Relaxed structures: Fm-3m YSe(100) on P-4m2 InGaSb2(001) [zincblende (100)]

5 cells of YSe(100) on 4 of InGaSb2(001), with [031] along [010]; the film is strained by −2.1% and −2.1% in the plane and +0.5% along its normal. The learned potential PET-MAD placed the film on the substrate, for up to three pairs of terminations. DFT then relaxed up to 6 Å on each side of the interface, with the rest of the substrate held and the rest of the film rigid, and the same atoms of each slab alone.

The interface (16 Ga, 16 In, 32 Sb, 25 Se and 25 Y atoms), relaxed in r2SCAN+rVV10:
114
Lattice="0 8.8893 0 -8.8893 0 0 0 0 51.2" pbc="T T F"
Ga -6.665 2.224 6.75
Ga -2.22 6.669 6.75
Sb -2.221 0.282 6.761
Sb -2.216 4.168 6.757
Sb -6.666 4.727 6.761
Sb -6.661 8.612 6.757
In -8.887 0.003 8.543
In -4.445 0.004 8.546
In -4.442 4.448 8.543
In 0 4.449 8.546
Sb -8.884 2.225 10.278
Sb -4.45 2.226 10.278
Sb -4.439 6.67 10.278
Sb -0.005 6.671 10.278
Ga -6.667 2.222 11.746
Ga -2.222 2.222 11.746
Ga -6.667 6.667 11.746
Ga -2.222 6.667 11.746
Sb -6.667 0 13.232
Sb -2.222 0 13.232
Sb -6.667 4.445 13.232
Sb -2.222 4.445 13.232
In -4.445 0 14.94
In 0 0 14.94
In -4.445 4.445 14.94
In 0 4.445 14.94
Sb -4.445 2.222 16.647
Sb 0 2.222 16.647
Sb -4.445 6.667 16.647
Sb 0 6.667 16.647
Ga -6.667 2.222 18.134
Ga -2.222 2.222 18.134
Ga -6.667 6.667 18.134
Ga -2.222 6.667 18.134
Sb -6.667 0 19.62
Sb -2.222 0 19.62
Sb -6.667 4.445 19.62
Sb -2.222 4.445 19.62
In -4.445 0 21.328
In 0 0 21.328
In -4.445 4.445 21.328
In 0 4.445 21.328
Sb -4.445 2.222 23.035
Sb 0 2.222 23.035
Sb -4.445 6.667 23.035
Sb 0 6.667 23.035
Ga -6.667 2.222 24.522
Ga -2.222 2.222 24.522
Ga -6.667 6.667 24.522
Ga -2.222 6.667 24.522
Sb -6.71 0.001 26.023
Sb -2.131 0.017 26.025
Sb -6.818 4.445 25.976
Sb -2.228 4.439 26.019
In -4.568 4.321 27.571
In -4.412 8.802 27.629
In -0.053 4.564 27.839
In -8.86 0.136 27.877
Sb -4.21 6.471 29.343
Sb -4.387 2.123 29.421
Sb -8.548 2.382 29.615
Sb -0.023 6.793 29.619
Ga -2.128 3.562 30.025
Ga -6.377 7.769 30.174
Y -6.221 4.094 31.284
Y -2.516 5.873 31.848
Y -4.579 0.521 32.132
Se -1.854 8.593 32.636
Y -0.905 2.41 32.676
Se -8.736 5.007 32.735
Y -7.985 7.738 32.661
Se -7.057 1.635 32.792
Se -3.716 3.309 32.768
Se -5.285 6.6 32.797
Se -4.478 0.603 35.494
Se -2.699 5.943 35.522
Y -1.794 8.618 35.542
Y -7.173 1.498 35.594
Se -0.934 2.389 35.577
Y -3.58 3.275 35.573
Se -6.26 4.158 35.619
Y -0.029 5.043 35.579
Y -5.388 6.823 35.585
Se -8.034 7.719 35.558
Y -4.472 0.603 38.486
Se -7.139 1.492 38.486
Y -0.916 2.381 38.486
Se -3.583 3.269 38.486
Y -6.25 4.158 38.486
Se -0.027 5.047 38.486
Y -2.694 5.936 38.486
Se -5.361 6.825 38.486
Y -8.028 7.714 38.486
Se -1.805 8.603 38.486
Se -4.473 0.598 41.279
Se -0.917 2.376 41.279
Se -6.251 4.154 41.279
Se -2.695 5.932 41.279
Se -8.028 7.71 41.279
Y -7.138 1.485 41.463
Y -3.582 3.263 41.463
Y -0.027 5.041 41.463
Y -5.36 6.819 41.463
Y -1.804 8.597 41.463
Y -4.47 0.601 44.013
Y -0.914 2.379 44.013
Y -6.248 4.157 44.013
Y -2.692 5.935 44.013
Y -8.026 7.713 44.013
Se -7.138 1.491 44.458
Se -3.582 3.268 44.458
Se -0.026 5.046 44.458
Se -5.36 6.824 44.458
Se -1.804 8.602 44.458

The strained slab of Fm-3m YSe(100) alone (25 Se and 25 Y atoms), relaxed in r2SCAN+rVV10:
50
Lattice="0 8.8893 0 -8.8893 0 0 0 0 25.6" pbc="T T F"
Se -7.158 1.514 6.705
Se -3.602 3.292 6.705
Se -0.046 5.07 6.705
Se -5.38 6.848 6.705
Se -1.824 8.626 6.705
Y -4.491 0.625 7.253
Y -0.935 2.403 7.253
Y -6.269 4.181 7.253
Y -2.713 5.959 7.253
Y -8.047 7.737 7.253
Y -7.158 1.514 9.7
Y -3.602 3.291 9.7
Y -0.046 5.069 9.7
Y -5.38 6.847 9.7
Y -1.824 8.625 9.7
Se -4.491 0.625 10.008
Se -0.935 2.403 10.008
Se -6.269 4.181 10.008
Se -2.713 5.958 10.008
Se -8.047 7.736 10.008
Y -4.491 0.626 12.807
Se -7.158 1.515 12.807
Y -0.935 2.404 12.807
Se -3.602 3.293 12.807
Y -6.269 4.182 12.807
Se -0.047 5.071 12.807
Y -2.713 5.96 12.807
Se -5.38 6.849 12.807
Y -8.047 7.738 12.807
Se -1.825 8.627 12.807
Se -4.492 0.622 15.6
Se -0.936 2.4 15.6
Se -6.27 4.178 15.6
Se -2.714 5.955 15.6
Se -8.048 7.733 15.6
Y -7.157 1.509 15.784
Y -3.602 3.287 15.784
Y -0.046 5.065 15.784
Y -5.38 6.843 15.784
Y -1.824 8.62 15.784
Y -4.489 0.625 18.334
Y -0.934 2.403 18.334
Y -6.267 4.181 18.334
Y -2.712 5.958 18.334
Y -8.045 7.736 18.334
Se -7.157 1.514 18.779
Se -3.601 3.292 18.779
Se -0.046 5.07 18.779
Se -5.379 6.848 18.779
Se -1.823 8.626 18.779

The interface (16 Ga, 16 In, 32 Sb, 25 Se and 25 Y atoms), relaxed in r2SCAN+rVV10:
114
Lattice="0 8.8893 0 -8.8893 0 0 0 0 51.2" pbc="T T F"
In -0.002 0.01 6.887
In -4.447 4.455 6.887
Sb -4.446 1.781 7.036
Sb -0.004 2.684 7.038
Sb -0.002 6.226 7.036
Sb -4.448 7.129 7.038
Ga -6.671 2.226 8.581
Ga -2.228 2.229 8.582
Ga -6.673 6.673 8.582
Ga -2.226 6.671 8.581
Sb -6.689 0.006 10.11
Sb -2.2 0.004 10.109
Sb -6.644 4.449 10.109
Sb -2.244 4.451 10.11
In -4.445 0 11.807
In 0 0 11.807
In -4.445 4.445 11.807
In 0 4.445 11.807
Sb -4.445 2.222 13.515
Sb 0 2.222 13.515
Sb -4.445 6.667 13.515
Sb 0 6.667 13.515
Ga -6.667 2.222 15.002
Ga -2.222 2.222 15.002
Ga -6.667 6.667 15.002
Ga -2.222 6.667 15.002
Sb -6.667 0 16.488
Sb -2.222 0 16.488
Sb -6.667 4.445 16.488
Sb -2.222 4.445 16.488
In -4.445 0 18.196
In 0 0 18.196
In -4.445 4.445 18.196
In 0 4.445 18.196
Sb -4.445 2.222 19.903
Sb 0 2.222 19.903
Sb -4.445 6.667 19.903
Sb 0 6.667 19.903
Ga -6.667 2.222 21.39
Ga -2.222 2.222 21.39
Ga -6.667 6.667 21.39
Ga -2.222 6.667 21.39
Sb -6.667 0 22.876
Sb -2.222 0 22.876
Sb -6.667 4.445 22.876
Sb -2.222 4.445 22.876
In -4.445 0 24.584
In 0 0 24.584
In -4.445 4.445 24.584
In 0 4.445 24.584
Sb -4.343 2.225 26.259
Sb -0.012 2.254 26.303
Sb -0.098 6.649 26.292
Sb -4.415 6.691 26.296
Ga -6.569 2.354 27.666
Ga -6.723 6.824 27.666
Ga -2.23 2.193 27.899
Ga -2.242 6.648 27.944
Sb -6.982 0.224 29.213
Sb -6.457 4.654 29.266
Sb -1.996 -0.001 29.492
Sb -2.559 4.399 29.48
In -8.852 3.181 29.844
In -4.625 7.782 29.974
Y -4.79 2.767 31.309
Y -8.485 0.866 31.861
Y -6.489 6.237 32.102
Se -0.304 7.074 32.549
Se -2.283 1.8 32.65
Y -1.274 4.404 32.637
Y -3.026 7.967 32.637
Se -5.724 0.192 32.702
Se -7.348 3.494 32.698
Se -3.981 5.191 32.733
Se -8.357 0.884 35.439
Se -6.578 6.229 35.415
Y -5.667 0.009 35.509
Y -2.138 1.787 35.498
Se -4.797 2.674 35.539
Y -7.479 3.558 35.509
Se -1.235 4.439 35.518
Y -3.879 5.337 35.528
Y -0.378 7.094 35.452
Se -3.021 8.004 35.508
Se -5.695 0.007 38.417
Y -8.362 0.896 38.417
Se -2.139 1.785 38.417
Y -4.806 2.674 38.417
Se -7.473 3.563 38.417
Y -1.251 4.452 38.417
Se -3.917 5.341 38.417
Y -6.584 6.23 38.417
Se -0.362 7.119 38.417
Y -3.029 8.008 38.417
Se -8.363 0.892 41.209
Se -4.807 2.67 41.209
Se -1.251 4.447 41.209
Se -6.585 6.225 41.209
Se -3.029 8.003 41.209
Y -5.695 0.001 41.393
Y -2.139 1.779 41.393
Y -7.472 3.557 41.393
Y -3.917 5.335 41.393
Y -0.361 7.112 41.393
Y -8.36 0.895 43.944
Y -4.805 2.673 43.944
Y -1.249 4.451 43.944
Y -6.582 6.228 43.944
Y -3.027 8.006 43.944
Se -5.694 0.006 44.389
Se -2.139 1.784 44.389
Se -7.472 3.562 44.389
Se -3.917 5.34 44.389
Se -0.361 7.118 44.389
